Relaxed point defects in ScBiTe3 (Pnma)

Each is one defect in a periodic cell, named by the atoms that it adds and removes. Nearby atoms may have rearranged, and its site needn't be the most stable one. Unless it was free, the lattice is the bulk crystal's, which may come from another functional.

One interstitial Bi atom (Bi13Sc12Te36, charge +2, atomic moments summing to 0.7 μB), relaxed in r2SCAN+rVV10:
61
Lattice="10.5717 0 0 0 12.7507 0 0 0 14.6638" pbc="T T T"
Te 6.938 1.157 0.363
Te 6.954 9.465 0.37
Sc 1.65 1.16 0.478
Sc 1.625 5.301 0.534
Te 7.055 5.309 0.507
Sc 1.641 9.455 0.48
Te 0.027 3.19 1.738
Te 0.039 7.405 1.747
Te 0.267 11.686 1.77
Bi 4.496 11.683 2.115
Bi 4.871 3.21 2.199
Bi 4.855 7.417 2.181
Bi 7.767 11.701 2.307
Te 2.925 1.171 3.144
Te 3.013 5.308 3.138
Te 2.915 9.446 3.144
Te 8.449 5.314 4.273
Te 8.515 1.135 4.382
Te 8.538 9.51 4.371
Bi 10.383 3.304 5.242
Bi 10.376 7.336 5.26
Bi 10.307 11.704 5.513
Te 5.431 3.184 5.603
Te 5.436 7.44 5.594
Te 5.427 11.69 5.598
Sc 6.973 1.058 6.837
Sc 7 5.314 6.815
Sc 6.975 9.574 6.818
Te 1.826 1.078 6.887
Te 1.806 5.314 6.909
Te 1.815 9.555 6.894
Te 8.893 3.19 7.838
Te 8.884 7.448 7.842
Sc 3.704 3.226 7.875
Sc 3.705 7.415 7.864
Sc 3.655 11.686 7.853
Te 8.781 11.692 8.021
Te 5.206 1.068 9.086
Te 5.254 5.323 9.1
Te 5.221 9.56 9.081
Bi 0.454 1.094 9.595
Bi 0.42 5.31 9.63
Bi 0.446 9.528 9.609
Te 2.325 3.215 10.473
Te 2.33 7.423 10.465
Te 2.295 11.692 10.457
Te 7.508 3.176 11.545
Te 7.535 7.436 11.546
Te 7.527 11.691 11.556
Bi 5.57 1.04 12.226
Bi 5.602 9.558 12.215
Bi 5.685 5.305 12.494
Te 10.463 1.079 12.882
Te 10.465 5.314 12.881
Te 10.458 9.557 12.884
Te 3.365 11.679 14.043
Sc 8.929 3.207 14.123
Sc 8.934 7.418 14.137
Sc 8.991 11.691 14.115
Te 3.532 3.221 14.175
Te 3.511 7.397 14.163

Te in place of one Sc atom (Bi12Sc11Te37, charge +1), relaxed in r2SCAN+rVV10:
60
Lattice="10.5717 0 0 0 12.7507 0 0 0 14.6638" pbc="T T T"
Te 7.025 1.066 0.487
Te 7.051 5.331 0.478
Sc 1.661 5.362 0.499
Sc 1.658 9.504 0.503
Te 7.068 9.548 0.496
Te 1.585 1.049 0.616
Te 0.081 7.433 1.749
Te 0.044 3.212 1.766
Te 0.031 11.64 1.77
Bi 4.911 3.227 2.181
Bi 4.856 7.441 2.211
Bi 4.909 11.655 2.17
Te 3.021 5.307 3.109
Te 3.027 9.563 3.114
Te 3.113 1.056 3.205
Te 8.368 5.3 4.202
Te 8.374 9.584 4.209
Te 8.341 1.066 4.25
Bi 10.19 7.445 5.178
Bi 10.171 3.184 5.253
Bi 10.175 11.714 5.265
Te 5.372 3.186 5.577
Te 5.397 7.432 5.561
Te 5.38 11.681 5.574
Te 1.784 1.063 6.837
Sc 6.921 1.061 6.805
Te 1.778 5.315 6.834
Sc 6.94 5.308 6.777
Te 1.779 9.562 6.826
Sc 6.937 9.558 6.781
Sc 3.655 7.443 7.848
Te 8.797 7.438 7.82
Sc 3.648 3.203 7.871
Te 8.781 3.192 7.868
Sc 3.654 11.678 7.865
Te 8.776 11.688 7.875
Te 5.179 1.069 9.081
Te 5.209 5.326 9.066
Te 5.208 9.559 9.071
Bi 0.436 1.052 9.5
Bi 0.412 5.314 9.501
Bi 0.418 9.545 9.498
Te 2.268 7.435 10.432
Te 2.261 11.677 10.442
Te 2.252 3.195 10.453
Te 7.511 3.175 11.528
Te 7.554 7.444 11.534
Te 7.494 11.715 11.521
Bi 5.696 5.326 12.448
Bi 5.643 1.073 12.485
Bi 5.694 9.556 12.473
Te 10.405 1.073 12.892
Te 10.478 5.314 12.907
Te 10.483 9.587 12.897
Sc 8.864 3.227 14.103
Sc 8.95 7.45 14.116
Sc 8.863 11.67 14.089
Te 3.537 3.261 14.176
Te 3.53 7.437 14.152
Te 3.539 11.605 14.163

Te in place of one Sc atom (Bi12Sc11Te37, charge -1), relaxed in r2SCAN+rVV10:
60
Lattice="10.5717 0 0 0 12.7507 0 0 0 14.6638" pbc="T T T"
Te 7.059 9.549 0.441
Te 7.068 1.073 0.497
Sc 1.702 5.341 0.492
Te 7.165 5.431 0.454
Sc 1.624 9.501 0.604
Te 1.572 1.314 0.656
Te 0.079 7.336 1.733
Te 10.555 3.34 1.792
Te 10.45 11.318 1.825
Bi 5.03 3.28 2.05
Bi 4.853 11.713 2.023
Bi 4.898 7.476 2.166
Te 3.176 1.174 3.127
Te 3.106 5.3 3.074
Te 3.078 9.58 3.135
Te 8.326 1.039 4.249
Te 8.336 5.266 4.26
Te 8.252 9.481 4.285
Bi 10.15 11.616 5.076
Bi 10.166 7.415 5.202
Bi 10.161 3.144 5.283
Te 5.384 3.161 5.59
Te 5.379 7.419 5.588
Te 5.361 11.668 5.586
Sc 6.914 1.016 6.828
Te 1.753 5.285 6.845
Sc 6.899 5.292 6.826
Te 1.743 1.047 6.858
Te 1.727 9.54 6.87
Sc 6.905 9.564 6.857
Sc 3.622 7.429 7.838
Te 8.792 7.415 7.849
Sc 3.619 11.677 7.837
Te 8.802 11.667 7.824
Sc 3.644 3.174 7.852
Te 8.755 3.172 7.896
Te 5.159 1.043 9.095
Te 5.164 5.322 9.097
Te 5.143 9.554 9.087
Bi 0.394 1.03 9.586
Bi 0.393 5.287 9.563
Bi 0.331 9.531 9.582
Te 2.264 3.168 10.445
Te 2.241 7.427 10.433
Te 2.245 11.663 10.43
Te 7.7 7.57 11.443
Te 7.463 3.194 11.535
Te 7.537 11.718 11.546
Bi 5.743 9.534 12.404
Bi 5.642 1.042 12.526
Bi 5.683 5.345 12.536
Te 10.415 1.062 12.929
Te 10.518 5.304 12.881
Te 0.007 9.63 12.919
Te 3.789 3.434 14
Sc 9.005 7.51 14.043
Sc 8.883 3.232 14.058
Te 3.442 11.675 14.123
Te 3.53 7.472 14.163
Sc 8.914 11.623 14.165

Sc in place of one Te atom (Bi12Sc13Te35, charge +1), relaxed in r2SCAN+rVV10:
60
Lattice="10.5717 0 0 0 12.7507 0 0 0 14.6638" pbc="T T T"
Te 7.119 1.064 0.508
Sc 1.686 5.302 0.517
Te 7.168 5.39 0.513
Sc 1.679 9.543 0.523
Te 7.143 9.5 0.512
Sc 1.99 1.036 0.738
Te 0.112 7.415 1.712
Te 0.222 3.093 1.783
Te 0.214 11.74 1.781
Bi 4.705 3.063 2.155
Bi 4.854 7.429 2.191
Bi 4.654 11.816 2.151
Te 3.012 5.301 3.096
Te 3.012 9.546 3.102
Te 8.238 9.568 4.144
Te 8.269 1.076 4.173
Te 8.215 5.326 4.16
Sc 3.73 1.082 4.382
Bi 10.086 3.245 5.083
Bi 10.092 7.457 5.055
Bi 10.096 11.676 5.075
Te 5.305 3.155 5.506
Te 5.338 7.44 5.549
Te 5.3 11.736 5.491
Te 1.807 1.069 6.462
Sc 6.981 1.066 6.824
Te 1.691 5.314 6.794
Sc 6.902 5.343 6.793
Sc 6.908 9.536 6.777
Te 1.683 9.571 6.787
Sc 3.544 3.157 7.811
Te 8.732 3.209 7.783
Sc 3.574 7.448 7.803
Te 8.742 7.443 7.769
Sc 3.548 11.735 7.8
Te 8.728 11.672 7.765
Te 5.139 1.071 9.029
Te 5.094 5.269 9.025
Te 5.107 9.631 9.012
Bi 0.333 5.323 9.479
Bi 0.329 9.557 9.467
Bi 0.115 1.062 10.27
Te 2.16 3.161 10.384
Te 2.195 7.448 10.385
Te 2.161 11.722 10.375
Te 7.562 7.424 11.455
Te 7.613 3.159 11.557
Te 7.61 11.693 11.566
Bi 5.769 1.048 12.544
Bi 5.811 5.31 12.573
Bi 5.801 9.535 12.565
Te 10.546 5.287 12.901
Te 10.552 9.601 12.898
Te 0.029 1.073 13.2
Te 3.526 3.16 14.097
Te 3.559 7.425 14.128
Sc 8.972 7.447 14.054
Te 3.522 11.679 14.08
Sc 8.923 3.274 14.187
Sc 8.928 11.596 14.193

Sc in place of one Te atom (Bi12Sc13Te35, charge +3), relaxed in r2SCAN+rVV10:
60
Lattice="10.5717 0 0 0 12.7507 0 0 0 14.6638" pbc="T T T"
Te 7.071 1.092 0.423
Sc 1.745 1.098 0.515
Sc 1.679 5.337 0.526
Sc 1.678 9.547 0.549
Te 7.111 5.374 0.559
Te 7.061 9.563 0.577
Te 0.18 3.121 1.768
Te 0.12 7.44 1.781
Te 0.238 11.78 1.795
Bi 4.888 11.777 1.848
Bi 4.743 2.93 1.938
Bi 4.834 7.363 2.205
Te 3.025 5.166 3.074
Te 3.126 9.656 3.062
Te 8.276 1.068 4.183
Te 8.22 5.312 4.194
Te 8.253 9.566 4.183
Sc 3.806 1.069 4.583
Bi 10.084 3.231 5.125
Bi 10.087 7.44 5.115
Bi 10.094 11.681 5.133
Te 5.319 3.162 5.524
Te 5.321 11.707 5.511
Te 5.327 7.427 5.567
Te 1.838 1.06 6.543
Sc 7.024 1.056 6.839
Te 1.718 5.305 6.798
Sc 6.911 5.363 6.824
Sc 6.921 9.494 6.806
Te 1.71 9.559 6.788
Te 8.742 3.208 7.806
Sc 3.573 7.438 7.839
Te 8.74 7.432 7.828
Te 8.732 11.657 7.803
Sc 3.566 3.186 7.874
Sc 3.569 11.687 7.861
Te 5.165 1.061 9.045
Te 5.119 5.276 9.066
Te 5.132 9.604 9.055
Bi 0.355 9.535 9.449
Bi 0.359 5.334 9.462
Bi 0.131 1.05 10.088
Te 2.141 3.151 10.41
Te 2.207 7.445 10.424
Te 2.148 11.71 10.404
Te 7.622 3.224 11.555
Te 7.578 7.461 11.557
Te 7.629 11.676 11.584
Bi 5.757 1.069 12.356
Bi 5.769 9.564 12.532
Bi 5.787 5.339 12.554
Te 10.502 5.329 12.915
Te 10.513 9.591 12.944
Te 10.469 1.078 13.046
Te 3.453 3.155 13.991
Te 3.463 11.727 13.997
Te 3.537 7.436 14.146
Sc 8.974 7.443 14.147
Sc 8.92 3.309 14.186
Sc 8.94 11.599 14.233

Sc in place of one Te atom (Bi12Sc13Te35, charge +5), loosely relaxed in r2SCAN+rVV10:
60
Lattice="10.5717 0 0 0 12.7507 0 0 0 14.6638" pbc="T T T"
Te 7.059 5.296 0.483
Sc 1.623 5.355 0.542
Te 7.065 9.573 0.527
Sc 1.695 1.131 0.583
Te 7.093 1.076 0.597
Sc 1.712 9.459 0.586
Te 0.072 3.239 1.679
Te 0.153 11.644 1.708
Te 0.051 7.428 1.757
Bi 4.84 11.685 2.064
Bi 4.866 7.427 2.161
Bi 4.854 3.212 2.268
Te 3.013 5.328 3.129
Te 3.06 1.038 3.19
Te 3.086 9.578 3.178
Te 8.437 1.118 3.955
Te 8.203 5.313 4.206
Te 8.167 9.707 4.174
Bi 10.277 11.688 4.696
Bi 10.228 3.323 5.012
Bi 9.978 7.5 5.074
Te 5.388 7.468 5.557
Te 5.385 3.147 5.698
Te 5.44 12.025 6.284
Sc 7.379 1.342 6.494
Te 1.64 5.44 6.772
Te 1.57 9.422 6.829
Sc 6.987 9.423 6.793
Te 1.814 1.108 6.914
Sc 6.93 5.34 6.852
Sc 3.419 3.477 7.715
Te 8.919 3.284 7.827
Sc 3.576 7.382 7.773
Sc 3.126 11.454 7.799
Te 8.924 11.764 7.837
Te 8.772 7.458 7.896
Sc 6.428 11.877 9.019
Te 5.123 5.331 9.068
Te 5.113 9.479 9.148
Bi 0.425 1.118 9.603
Bi 0.498 5.307 9.692
Bi 0.41 9.559 9.732
Te 2.427 3.145 10.429
Te 2.343 7.466 10.453
Te 2.329 11.772 10.505
Te 7.399 3.094 11.466
Te 7.506 7.44 11.542
Te 7.367 11.708 11.651
Bi 5.711 5.295 12.497
Bi 5.608 9.428 12.642
Bi 5.545 1.181 12.809
Te 10.495 5.319 12.883
Te 10.502 1.058 12.957
Te 10.486 9.592 12.969
Sc 8.886 3.202 14.038
Sc 8.891 7.423 14.115
Sc 8.93 11.715 14.143
Te 3.551 3.208 14.235
Te 3.53 7.42 14.15
Te 3.462 11.675 14.151

Sc in place of one Te atom (Bi12Sc13Te35, charge -1), loosely relaxed in r2SCAN+rVV10:
60
Lattice="10.5717 0 0 0 12.7507 0 0 0 14.6638" pbc="T T T"
Te 6.902 1.062 0.434
Sc 1.433 1.073 0.471
Te 6.96 5.293 0.493
Te 6.968 9.597 0.495
Sc 1.58 5.308 0.562
Sc 1.568 9.563 0.554
Te 0.007 3.197 1.777
Te 0.031 7.429 1.78
Te 0.012 11.682 1.773
Bi 4.897 3.27 2.075
Bi 4.86 11.622 2.056
Bi 4.854 7.447 2.279
Te 3.009 1.075 2.994
Te 3.003 5.301 3.131
Te 2.977 9.58 3.121
Te 8.252 5.287 4.227
Te 8.282 9.602 4.222
Te 8.366 1.074 4.266
Bi 9.987 7.435 5.159
Bi 10.271 11.854 5.429
Bi 10.251 3.033 5.479
Te 5.334 3.267 5.616
Te 5.27 7.43 5.631
Te 5.324 11.577 5.602
Sc 3.741 1.052 5.774
Sc 6.984 5.395 6.798
Sc 6.984 9.46 6.79
Sc 7.115 1.054 6.852
Te 1.711 5.365 6.93
Te 1.704 9.509 6.92
Bi 1.345 1.071 7.386
Sc 3.598 7.437 7.947
Te 8.759 7.419 7.886
Te 8.696 11.619 7.917
Te 8.683 3.227 7.966
Sc 3.495 3.44 8.104
Sc 3.499 11.417 8.113
Te 5.041 1.055 8.851
Te 5.254 5.399 9.117
Te 5.271 9.487 9.116
Bi 0.508 5.211 9.734
Bi 0.473 9.664 9.698
Te 2.182 11.795 10.55
Te 2.242 3.102 10.582
Te 2.27 7.449 10.565
Te 7.436 3.189 11.563
Te 7.487 7.436 11.644
Te 7.45 11.695 11.55
Bi 5.561 1.054 12.376
Bi 5.573 5.306 12.459
Bi 5.591 9.566 12.46
Te 10.382 1.076 12.859
Te 10.385 5.32 12.971
Te 10.383 9.568 12.964
Te 3.404 11.696 14.131
Sc 8.872 3.142 14.157
Te 3.43 3.185 14.154
Sc 8.869 7.443 14.207
Sc 8.875 11.741 14.151
Te 3.475 7.442 14.25

Sc in place of one Te atom (Bi12Sc13Te35, charge -3, atomic moments summing to 1.4 μB), loosely relaxed in r2SCAN+rVV10:
60
Lattice="10.5717 0 0 0 12.7507 0 0 0 14.6638" pbc="T T T"
Sc 1.725 0.972 0.183
Sc 1.658 5.282 0.472
Te 7.153 5.311 0.524
Sc 1.72 9.562 0.536
Te 7.094 9.551 0.55
Te 7.174 1.067 0.603
Te 0.161 3.043 1.565
Te 0.057 7.387 1.622
Te 0.071 11.725 1.591
Bi 4.742 3 2.329
Bi 4.686 7.485 2.323
Bi 3.62 0.272 2.782
Te 2.918 5.218 3.128
Te 2.893 9.548 3.177
Sc 0.914 1.044 3.523
Te 8.476 5.287 4.176
Te 8.491 9.572 4.19
Te 8.609 1.052 4.358
Bi 10.357 7.45 4.937
Bi 10.377 3.339 5.345
Bi 10.423 11.514 5.351
Te 5.569 3.137 5.535
Te 5.495 7.421 5.547
Te 5.583 11.674 5.537
Te 2.096 1.038 6.379
Sc 7.088 5.29 6.774
Sc 7.07 9.57 6.791
Sc 7.056 1.001 6.896
Te 1.878 5.319 6.851
Te 1.87 9.526 6.867
Te 8.972 7.424 7.698
Sc 3.76 3.19 7.771
Sc 3.784 7.425 7.838
Sc 3.805 11.642 7.76
Te 8.755 3.174 8.1
Te 8.789 11.668 8.11
Te 5.301 5.303 9.009
Te 5.309 9.535 9.044
Te 5.202 1.057 9.061
Bi 0.492 1.059 9.222
Bi 0.445 5.308 9.543
Bi 0.473 9.569 9.572
Te 2.307 3.16 10.32
Te 2.34 11.729 10.304
Te 2.35 7.427 10.416
Te 7.474 7.438 11.503
Te 7.382 3.131 11.555
Te 7.36 11.661 11.557
Bi 5.72 5.298 12.627
Te 10.437 1.021 12.698
Bi 5.636 9.533 12.655
Bi 5.622 0.996 12.775
Te 10.486 5.289 12.856
Te 10.52 9.58 12.89
Sc 8.894 3.114 14.008
Sc 8.872 7.46 14.039
Sc 8.871 11.7 14.025
Te 3.548 3.207 14.141
Te 3.495 7.408 14.187
Te 3.585 11.629 14.219

Sc in place of one Te atom (Bi12Sc13Te35, charge +2, atomic moments summing to 0.7 μB), relaxed in r2SCAN+rVV10:
60
Lattice="10.5717 0 0 0 12.7507 0 0 0 14.6638" pbc="T T T"
Te 7.08 1.074 0.463
Sc 1.673 5.326 0.521
Te 7.13 5.383 0.544
Te 7.104 9.518 0.546
Sc 1.673 9.55 0.54
Sc 1.82 1.074 0.583
Te 0.195 3.115 1.778
Te 0.116 7.432 1.752
Te 0.213 11.766 1.787
Bi 4.73 3.021 2.044
Bi 4.751 11.843 2.038
Bi 4.842 7.418 2.199
Te 3.019 5.245 3.086
Te 3.059 9.614 3.093
Te 8.285 1.067 4.176
Te 8.226 5.314 4.179
Te 8.255 9.559 4.163
Sc 3.788 1.066 4.453
Bi 10.092 3.235 5.112
Bi 10.098 7.444 5.088
Bi 10.102 11.672 5.114
Te 5.319 3.156 5.505
Te 5.324 11.713 5.497
Te 5.336 7.43 5.559
Te 1.839 1.059 6.476
Sc 7.006 1.056 6.825
Te 1.71 5.306 6.801
Sc 6.911 5.35 6.808
Sc 6.922 9.508 6.792
Te 1.703 9.559 6.792
Sc 3.564 3.165 7.833
Te 8.741 3.202 7.799
Sc 3.582 7.439 7.828
Te 8.745 7.432 7.802
Sc 3.569 11.709 7.823
Te 8.736 11.662 7.792
Te 5.16 1.063 9.034
Te 5.113 5.263 9.049
Te 5.126 9.617 9.035
Bi 0.35 5.324 9.476
Bi 0.35 9.54 9.463
Bi 0.122 1.049 10.152
Te 2.153 3.143 10.39
Te 2.208 7.441 10.414
Te 2.161 11.717 10.385
Te 7.57 7.444 11.505
Te 7.61 3.195 11.563
Te 7.614 11.681 11.574
Bi 5.756 1.057 12.444
Bi 5.797 5.331 12.562
Bi 5.784 9.546 12.554
Te 10.514 5.303 12.908
Te 10.534 9.599 12.922
Te 10.508 1.074 13.102
Te 3.482 3.167 14.046
Te 3.541 7.436 14.144
Sc 8.969 7.453 14.108
Te 3.489 11.712 14.058
Sc 8.913 3.294 14.196
Sc 8.922 11.589 14.217

Sc in place of one Te atom (Bi12Sc13Te35, charge +4, atomic moments summing to 0.6 μB), loosely relaxed in r2SCAN+rVV10:
60
Lattice="10.5717 0 0 0 12.7507 0 0 0 14.6638" pbc="T T T"
Sc 1.618 5.342 0.539
Te 7.064 5.296 0.483
Te 7.066 9.58 0.514
Sc 1.666 1.125 0.586
Te 7.09 1.076 0.587
Sc 1.692 9.484 0.58
Te 0.054 3.229 1.705
Te 0.117 11.656 1.721
Te 0.055 7.433 1.763
Bi 4.859 11.695 2.123
Bi 4.88 7.431 2.173
Bi 4.853 3.214 2.279
Te 3.012 5.338 3.126
Te 3.046 1.051 3.189
Te 3.083 9.568 3.172
Te 8.371 1.103 4.04
Te 8.209 5.299 4.21
Te 8.179 9.677 4.168
Bi 10.219 11.708 4.758
Bi 10.182 3.284 5.06
Bi 9.976 7.483 5.093
Te 5.393 7.454 5.573
Te 5.371 3.173 5.698
Te 5.416 11.922 6.113
Sc 7.28 1.297 6.639
Te 1.667 5.421 6.779
Te 1.582 9.397 6.802
Sc 6.995 9.443 6.795
Te 1.828 1.101 6.91
Sc 6.936 5.334 6.861
Sc 3.446 3.458 7.742
Sc 3.594 7.408 7.8
Sc 3.184 11.42 7.754
Te 8.949 11.698 7.821
Te 8.922 3.294 7.857
Te 8.791 7.448 7.909
Sc 6.39 12.093 8.917
Te 5.143 5.333 9.083
Te 5.136 9.562 9.111
Bi 0.421 1.098 9.573
Bi 0.523 5.297 9.664
Bi 0.438 9.563 9.67
Te 2.419 3.114 10.441
Te 2.344 7.462 10.461
Te 2.352 11.782 10.476
Te 7.397 3.1 11.476
Te 7.511 7.443 11.545
Te 7.375 11.724 11.613
Bi 5.706 5.301 12.498
Bi 5.622 9.463 12.603
Bi 5.558 1.156 12.79
Te 10.509 1.06 12.943
Te 10.491 5.316 12.878
Te 10.496 9.593 12.945
Sc 8.895 3.198 14.045
Sc 8.903 7.43 14.118
Sc 8.931 11.714 14.125
Te 3.546 3.202 14.241
Te 3.527 7.429 14.168
Te 3.489 11.685 14.198

Sc in place of one Te atom (Bi12Sc13Te35, charge -2, atomic moments summing to 0.7 μB), loosely relaxed in r2SCAN+rVV10:
60
Lattice="10.5717 0 0 0 12.7507 0 0 0 14.6638" pbc="T T T"
Sc 1.697 0.994 0.215
Sc 1.703 5.306 0.495
Te 7.151 5.322 0.496
Te 7.155 1.08 0.58
Sc 1.737 9.552 0.556
Te 7.11 9.566 0.561
Te 0.068 7.379 1.643
Te 0.059 11.688 1.604
Te 0.177 3.068 1.674
Bi 4.785 3.002 2.259
Bi 4.706 7.503 2.327
Bi 3.64 0.238 2.761
Te 2.971 5.208 3.128
Te 2.882 9.536 3.201
Sc 0.842 0.939 3.498
Te 8.41 5.332 4.177
Te 8.468 9.551 4.202
Te 8.564 1.025 4.302
Bi 10.354 7.462 4.975
Bi 10.226 3.38 5.373
Bi 10.402 11.468 5.385
Te 5.556 3.145 5.516
Te 5.55 11.62 5.535
Te 5.446 7.439 5.556
Te 2.209 1.041 6.122
Sc 7.01 0.956 6.827
Sc 7.009 5.331 6.76
Sc 7.059 9.554 6.816
Te 1.831 5.301 6.883
Te 1.85 9.514 6.887
Sc 3.709 3.153 7.748
Te 8.953 7.407 7.72
Sc 3.766 11.655 7.764
Te 8.819 3.171 7.946
Sc 3.765 7.41 7.861
Te 8.78 11.671 8.081
Te 5.21 1.056 9.034
Te 5.275 5.268 9.015
Te 5.278 9.539 9.054
Bi 0.585 1.051 9.171
Bi 0.463 5.31 9.619
Bi 0.465 9.581 9.603
Te 2.334 3.151 10.337
Te 2.349 11.724 10.339
Te 2.349 7.432 10.438
Te 7.458 3.139 11.549
Te 7.484 7.458 11.504
Te 7.404 11.678 11.534
Bi 5.734 5.296 12.576
Bi 5.645 1.01 12.719
Te 10.447 1.046 12.749
Bi 5.682 9.552 12.652
Te 10.507 5.295 12.896
Te 10.544 9.599 12.907
Sc 8.878 11.717 14.024
Sc 8.919 3.126 14.054
Te 3.542 3.204 14.129
Sc 8.889 7.477 14.057
Te 3.526 7.423 14.189
Te 3.624 11.699 14.357

Sc in place of one Te atom (Bi12Sc13Te35, charge -4, atomic moments summing to 0.7 μB), loosely relaxed in r2SCAN+rVV10:
60
Lattice="10.5717 0 0 0 12.7507 0 0 0 14.6638" pbc="T T T"
Sc 1.765 0.977 0.125
Sc 1.648 5.288 0.458
Te 7.155 5.314 0.528
Sc 1.731 9.549 0.517
Te 7.084 9.542 0.526
Te 7.232 1.062 0.652
Te 0.158 3.042 1.494
Te 0.063 7.401 1.633
Te 0.098 11.73 1.571
Bi 4.721 7.482 2.309
Bi 4.744 3.036 2.395
Bi 3.608 0.332 2.72
Te 2.902 5.252 3.129
Te 2.961 9.592 3.125
Sc 0.932 1.093 3.427
Te 8.516 5.217 4.2
Te 8.499 9.604 4.2
Te 8.664 1.088 4.418
Bi 10.321 7.424 4.933
Bi 10.56 3.301 5.303
Bi 10.457 11.562 5.33
Te 5.563 3.117 5.565
Te 5.522 7.395 5.55
Te 5.588 11.71 5.562
Te 1.98 1.062 6.53
Sc 7.118 5.246 6.799
Te 1.912 5.319 6.832
Te 1.895 9.523 6.834
Sc 7.056 9.58 6.784
Sc 7.097 1.022 6.957
Te 8.962 7.425 7.689
Sc 3.768 3.194 7.801
Sc 3.781 7.42 7.837
Sc 3.802 11.649 7.769
Te 8.771 11.643 8.142
Te 8.708 3.176 8.254
Te 5.3 5.306 9.023
Te 5.294 9.538 9.049
Te 5.198 1.051 9.092
Bi 0.385 1.064 9.287
Bi 0.402 5.269 9.489
Bi 0.48 9.548 9.529
Te 2.276 3.15 10.323
Te 2.305 11.726 10.28
Te 2.335 7.408 10.4
Te 7.503 7.426 11.505
Te 7.313 3.117 11.564
Te 7.332 11.67 11.566
Bi 5.712 5.31 12.627
Bi 5.614 9.521 12.62
Te 10.407 1.01 12.678
Te 10.48 5.289 12.848
Bi 5.625 0.993 12.865
Te 10.515 9.565 12.88
Sc 8.869 3.125 13.981
Sc 8.874 7.453 14.047
Te 3.511 11.573 14.032
Sc 8.863 11.678 14.022
Te 3.57 3.237 14.154
Te 3.505 7.401 14.182

Te in place of one Bi atom (Bi23Sc24Te73, charge +1), relaxed in r2SCAN+rVV10:
120
Lattice="-10.5717 -12.7507 0 10.5717 -12.7507 0 -10.5717 0 14.6638" pbc="T T T"
Te -3.486 -20.185 0.508
Sc 1.648 -20.188 0.515
Te -3.498 -15.931 0.488
Sc 1.655 -15.94 0.509
Te 7.087 -15.941 0.507
Sc -8.934 -11.688 0.524
Te -3.487 -11.687 0.472
Sc 1.669 -11.689 0.506
Te 7.076 -11.688 0.495
Te -3.5 -7.443 0.488
Sc 1.653 -7.436 0.509
Sc 1.65 -3.187 0.515
Te 0.091 -22.308 1.741
Te 0.102 -18.058 1.743
Te -10.478 -13.819 1.741
Te 0.103 -13.805 1.721
Te 0.101 -9.574 1.719
Te 0.102 -5.317 1.744
Bi -5.693 -13.81 2.149
Bi -5.694 -9.559 2.15
Bi -5.687 -18.063 2.154
Bi 4.896 -13.813 2.16
Bi 4.895 -9.557 2.164
Bi -5.687 -5.307 2.154
Te -7.521 -15.937 3.097
Te 3.049 -15.933 3.097
Te -7.541 -11.687 3.117
Te 3.055 -11.687 3.089
Te -7.524 -7.434 3.096
Te 3.045 -7.438 3.096
Te -2.251 -24.437 4.207
Te -2.245 -20.177 4.214
Te -2.245 -15.932 4.221
Te -2.226 -11.688 4.2
Te -2.247 -7.441 4.222
Te -2.249 -3.194 4.214
Bi -0.391 -18.048 5.136
Bi -10.986 -13.822 5.126
Bi -0.39 -13.809 5.147
Bi -0.391 -9.563 5.145
Bi -10.982 -9.549 5.121
Bi -0.394 -5.319 5.137
Te -5.165 -13.81 5.545
Te -5.168 -9.562 5.546
Te -5.172 -22.311 5.57
Te -5.174 -18.061 5.582
Te 5.398 -13.809 5.57
Te -5.176 -5.314 5.584
Te -8.79 -20.188 6.819
Sc -3.629 -20.195 6.805
Te -8.786 -15.939 6.814
Sc -3.632 -15.939 6.806
Te 1.787 -15.94 6.82
Sc -14.201 -11.686 6.8
Sc -3.609 -11.687 6.784
Te 1.783 -11.691 6.819
Te -8.788 -7.438 6.811
Sc -3.634 -7.437 6.807
Sc -3.633 -3.178 6.804
Te -8.819 -11.692 6.886
Sc -6.917 -22.314 7.845
Sc -6.925 -18.072 7.845
Te -1.753 -18.07 7.828
Te -12.305 -13.789 7.833
Sc -6.863 -13.83 7.798
Te -1.756 -13.817 7.821
Sc 3.656 -13.811 7.848
Te -12.304 -9.582 7.827
Te -1.757 -9.553 7.82
Sc -6.867 -9.546 7.799
Sc -6.925 -5.305 7.846
Te -1.755 -5.296 7.83
Te -5.37 -20.185 9.073
Te -5.401 -15.92 9.101
Te -15.939 -11.687 9.07
Te -5.354 -11.688 9.05
Te -5.401 -7.457 9.102
Te -5.37 -3.192 9.076
Bi -10.15 -20.205 9.5
Bi -10.207 -15.983 9.458
Bi 0.424 -15.928 9.5
Te -10.063 -11.693 9.524
Bi 0.425 -11.69 9.5
Bi -10.207 -7.403 9.456
Te -8.303 -22.317 10.432
Te -8.322 -18.056 10.424
Te -8.33 -13.789 10.373
Te -8.332 -9.592 10.371
Te -8.324 -5.324 10.424
Te -8.304 -1.061 10.434
Te -13.594 -18.062 11.548
Te -3.023 -18.071 11.547
Te -13.595 -13.814 11.532
Te -3.022 -13.817 11.542
Te -13.594 -9.565 11.529
Te -3.024 -9.561 11.54
Bi -4.863 -20.199 12.479
Bi -15.435 -15.934 12.481
Bi -4.847 -15.945 12.51
Bi -15.435 -11.689 12.472
Bi -4.851 -11.69 12.492
Bi -4.849 -7.436 12.512
Te -10.649 -20.185 12.899
Te -10.643 -15.938 12.885
Te -10.63 -11.685 12.859
Te -0.075 -11.687 12.901
Te -10.64 -7.435 12.883
Te -10.649 -3.19 12.898
Sc -12.2 -22.313 14.123
Sc -12.196 -18.06 14.127
Te -7.047 -18.067 14.148
Te -17.63 -13.805 14.148
Sc -12.201 -13.82 14.108
Te -7.041 -13.818 14.145
Sc -1.626 -13.812 14.124
Te -17.633 -9.57 14.149
Sc -12.202 -9.552 14.107
Te -7.042 -9.56 14.15
Sc -12.195 -5.315 14.126
Te -7.048 -5.308 14.148
